Relaxed surfaces of BiTeSe4 (P2/m)

Miller indices refer to the conventional cell with roughly a = 6.8 Å, b = 4.0 Å, c = 7.0 Å, beta = 112.2°. A slab's termination, or an adsorbate's site, needn't be the most stable one. Unless it was free, the lattice is the bulk crystal's, which may come from another functional.

A (20-1) slab (10 Bi, 40 Se and 10 Te atoms), relaxed in r2SCAN+rVV10 with the first 26 atoms held:
60
Lattice="3.9348 0 0 0 25.9752 0 0 0 30.6819" pbc="T T F"
Bi 0 12.133 12.097
Bi 0 25.12 12.097
Se 0 3.925 12.733
Se 0 16.913 12.733
Se 1.967 10.242 13.031
Se 1.967 23.229 13.031
Te 1.967 2.178 13.719
Te 1.967 15.166 13.719
Se 1.967 7.102 14.406
Se 1.967 20.09 14.406
Se 0 0.432 14.704
Se 0 13.419 14.704
Bi 0 5.211 15.341
Bi 0 18.199 15.341
Se 0 9.991 15.978
Se 0 22.979 15.978
Se 1.967 3.32 16.276
Se 1.967 16.308 16.276
Te 1.967 8.245 16.963
Te 1.967 21.232 16.963
Se 1.967 0.181 17.651
Se 1.967 13.169 17.651
Se 0 6.498 17.949
Se 0 19.486 17.949
Bi 0 11.278 18.585
Bi 0 24.265 18.585
Te 1.967 2.867 7.62
Se 1.967 8.176 7.752
Se 1.967 20.662 7.926
Se 0 1.259 8.036
Se 1.967 16.449 8.332
Bi 0 6.349 8.535
Bi 0 19.063 8.969
Se 0 10.878 9.449
Se 0 15.333 9.497
Se 0 23.729 9.493
Se 1.967 4.214 9.701
Te 1.967 9.204 10.394
Te 1.967 22.123 10.606
Se 1.967 14.052 10.998
Se 0 7.2 11.11
Se 1.967 1.001 11.17
Se 0 20.205 11.452
Se 0 3.205 19.23
Se 1.967 22.41 19.512
Se 0 16.21 19.572
Se 1.967 9.358 19.684
Te 1.967 1.287 20.075
Te 1.967 14.206 20.288
Se 1.967 19.197 20.981
Se 0 8.077 21.185
Se 0 12.533 21.233
Se 0 25.657 21.189
Bi 0 4.348 21.713
Bi 0 17.061 22.147
Se 1.967 6.961 22.35
Se 0 22.151 22.646
Se 1.967 2.748 22.756
Se 1.967 15.234 22.93
Te 1.967 20.543 23.061

A (20-1) slab (10 Bi, 40 Se and 10 Te atoms), relaxed in r2SCAN+rVV10 with the first 24 atoms held:
60
Lattice="7.8697 0 0 0 12.9876 0 0 0 30.0453" pbc="T T F"
Te 1.967 9.1 12.097
Te 5.902 9.1 12.097
Se 1.967 1.036 12.784
Se 5.902 1.036 12.784
Se 0 7.353 13.082
Se 3.935 7.353 13.082
Bi 0 12.133 13.719
Bi 3.935 12.133 13.719
Se 0 3.925 14.355
Se 3.935 3.925 14.355
Se 1.967 10.242 14.653
Se 5.902 10.242 14.653
Te 1.967 2.178 15.341
Te 5.902 2.178 15.341
Se 1.967 7.102 16.028
Se 5.902 7.102 16.028
Se 0 0.432 16.327
Se 3.935 0.432 16.327
Bi 0 5.211 16.963
Bi 3.935 5.211 16.963
Se 0 9.991 17.6
Se 3.935 9.991 17.6
Se 1.967 3.32 17.898
Se 5.902 3.32 17.898
Bi 0 12.964 7.315
Bi 3.933 12.965 7.313
Se 3.942 4.765 7.813
Se 7.863 4.763 7.811
Se 1.967 11.217 7.79
Se 5.901 11.228 7.821
Te 1.967 3.079 8.829
Te 5.902 3.13 8.797
Se 1.968 7.953 9.507
Se 5.902 7.951 9.508
Se 0.01 1.168 9.728
Se 3.924 1.168 9.726
Bi 0 6.166 10.443
Bi 3.935 6.164 10.442
Se -0.001 10.817 11.111
Se 3.936 10.821 11.114
Se 1.968 3.961 11.195
Se 5.901 3.964 11.186
Te 1.916 8.212 18.449
Te 5.853 8.321 18.378
Se 3.931 6.397 19.441
Se 0.034 6.547 19.532
Se 5.796 0.149 19.673
Se 1.776 0.188 19.695
Se 7.658 3.402 20.738
Se 3.818 3.311 20.787
Bi 7.731 11.318 20.937
Bi 3.803 11.45 20.915
Se 2.58 8.097 21.632
Se 5.084 8.174 21.624
Te 5.837 1.828 21.672
Te 1.875 1.724 21.769
Se 1.919 10.045 22.731
Se 5.655 10.142 22.769
Se 3.73 0.157 23.02
Se 7.76 12.966 23.045

A (100) slab (3 Bi, 12 Se and 3 Te atoms), relaxed in r2SCAN+rVV10:
18
Lattice="3.9348 0 0 0 6.8794 0 0 0 30.1422" pbc="T T F"
Se 1.967 1.17 7.243
Se 0 4.444 7.263
Te 1.967 3.363 8.936
Bi 0 6.814 8.954
Se 0 2.297 10.637
Se 1.967 5.589 10.662
Se 1.967 3.534 13.356
Se 0 6.821 13.38
Bi 0 2.306 15.071
Te 1.967 5.746 15.071
Se 1.967 1.078 16.786
Se 0 4.671 16.762
Se 0 2.315 19.505
Se 1.967 5.903 19.48
Te 1.967 1.249 21.206
Bi 0 4.678 21.188
Se 0 0.168 22.879
Se 1.967 3.442 22.899

A (11-2) slab (5 Bi, 20 Se and 5 Te atoms), relaxed in r2SCAN+rVV10 with the first 10 atoms held:
30
Lattice="7.6366 0 0 1.5041 8.4647 0 0 0 27.3209" pbc="T T F"
Te 1.529 7.516 11.682
Se 3.589 1.558 12.36
Se 7.681 1.769 12.396
Bi 3.582 4.379 12.964
Se 7.119 6.989 13.533
Se 3.574 7.199 13.569
Te 5.634 1.241 14.247
Se 1.562 3.748 14.925
Se 5.653 3.958 14.961
Bi 1.554 6.568 15.529
Se 0.846 4.499 7.246
Bi 0.631 0.2 7.943
Se 7.141 2.75 7.881
Se 3.457 2.392 8.423
Te 3.008 4.788 9.008
Se 7.55 7.903 9.219
Se 3.649 8.006 10.023
Bi 5.517 2.186 10.418
Se 5.282 4.966 10.663
Se 1.356 4.684 10.994
Se 3.506 0.75 15.988
Se 7.338 0.885 16.528
Te 3.502 3.29 16.717
Se 3.682 6.227 17.611
Se 7.482 5.51 17.876
Bi 5.396 0.141 18.257
Se 2.57 2.417 19.18
Se 4.906 2.74 19.265
Te 1.82 5.951 19.373
Se 9.007 8.297 20.159

A (011) slab (5 Bi, 20 Se and 5 Te atoms), relaxed in r2SCAN+rVV10:
30
Lattice="6.5448 0 0 -2.4241 7.5454 0 0 0 29.5753" pbc="T T F"
Se 1.188 2.544 6.914
Se 0.837 6.063 7.7
Bi 0.25 0.074 8.048
Te -0.678 3.783 7.956
Se 4.478 1.415 8.549
Se 2.795 5.183 8.647
Se 1.171 0.459 10.525
Se -0.046 4.061 10.485
Te 5.275 1.717 11.388
Bi 3.942 5.527 11.428
Se 2.954 2.943 12.166
Se 1.634 6.848 12.324
Se -0.033 2.053 13.782
Se -1.3 5.963 13.888
Bi 4.121 3.441 14.788
Te 2.909 7.214 14.788
Se 2.997 0.92 15.687
Se 1.73 4.829 15.793
Se 0.062 0.035 17.251
Se -1.257 3.939 17.409
Bi 4.299 1.355 18.148
Te 2.967 5.166 18.188
Se 1.742 2.822 19.09
Se 0.526 6.423 19.05
Se 5.446 1.7 20.928
Se 3.764 5.468 21.027
Bi 1.447 6.809 21.527
Te 2.374 3.1 21.62
Se 0.859 0.82 21.875
Se 0.509 4.339 22.661

A (11-1) slab (10 Bi, 40 Se and 10 Te atoms), relaxed in r2SCAN+rVV10 with the first 28 atoms held:
60
Lattice="7.6366 0 0 -0.5735 13.5585 0 0 0 30.6487" pbc="T T F"
Te 2.002 1.277 12.122
Bi -0.05 4.667 12.122
Te 5.534 8.056 12.122
Bi 3.481 11.446 12.122
Se 4.049 2.466 13.635
Se -0.056 9.245 13.635
Se -0.042 2.285 13.748
Se 1.97 5.993 13.698
Se 3.489 9.064 13.748
Se 5.501 12.772 13.698
Se 5.515 5.812 13.811
Se 1.41 12.591 13.811
Te 4.03 0.221 15.324
Bi 1.977 3.611 15.324
Te -0.075 7 15.324
Bi 5.509 10.39 15.324
Se 6.077 1.41 16.838
Se 1.972 8.189 16.838
Se 3.997 4.937 16.9
Se -0.108 11.716 16.9
Se 1.985 1.229 16.951
Se -0.094 4.755 17.013
Se 5.517 8.008 16.951
Se 3.437 11.535 17.013
Bi 4.005 2.554 18.527
Te 1.952 5.944 18.527
Bi -0.1 9.334 18.527
Te 5.484 12.723 18.527
Se 3.611 4.463 7.15
Se 7.144 11.249 7.152
Se 1.501 5.388 7.478
Se 5.031 12.169 7.486
Bi 5.639 6.123 8.632
Bi 1.536 12.903 8.633
Te 0.96 3.172 8.719
Te 4.491 9.949 8.719
Se 6.132 3.496 9.436
Se 2.027 10.274 9.436
Se 0.177 0.332 10.189
Se 3.705 7.116 10.183
Se 4.047 0.332 10.48
Se -0.06 7.11 10.477
Se 2.407 3.758 10.759
Se 5.938 10.535 10.76
Se 1.531 3.491 19.818
Se 5.063 10.27 19.818
Se 3.995 0.09 20.275
Se -0.11 6.869 20.275
Se 3.818 6.725 20.396
Se -0.287 13.505 20.396
Te 3.134 3.93 21.784
Te 6.665 10.71 21.784
Bi 5.927 0.453 22.133
Bi 1.822 7.231 22.133
Se 6.337 3.134 22.403
Se 2.232 9.912 22.403
Se 2.225 1.744 22.883
Se 5.756 8.523 22.882
Se 0.327 2.537 24.023
Se 3.858 9.315 24.023
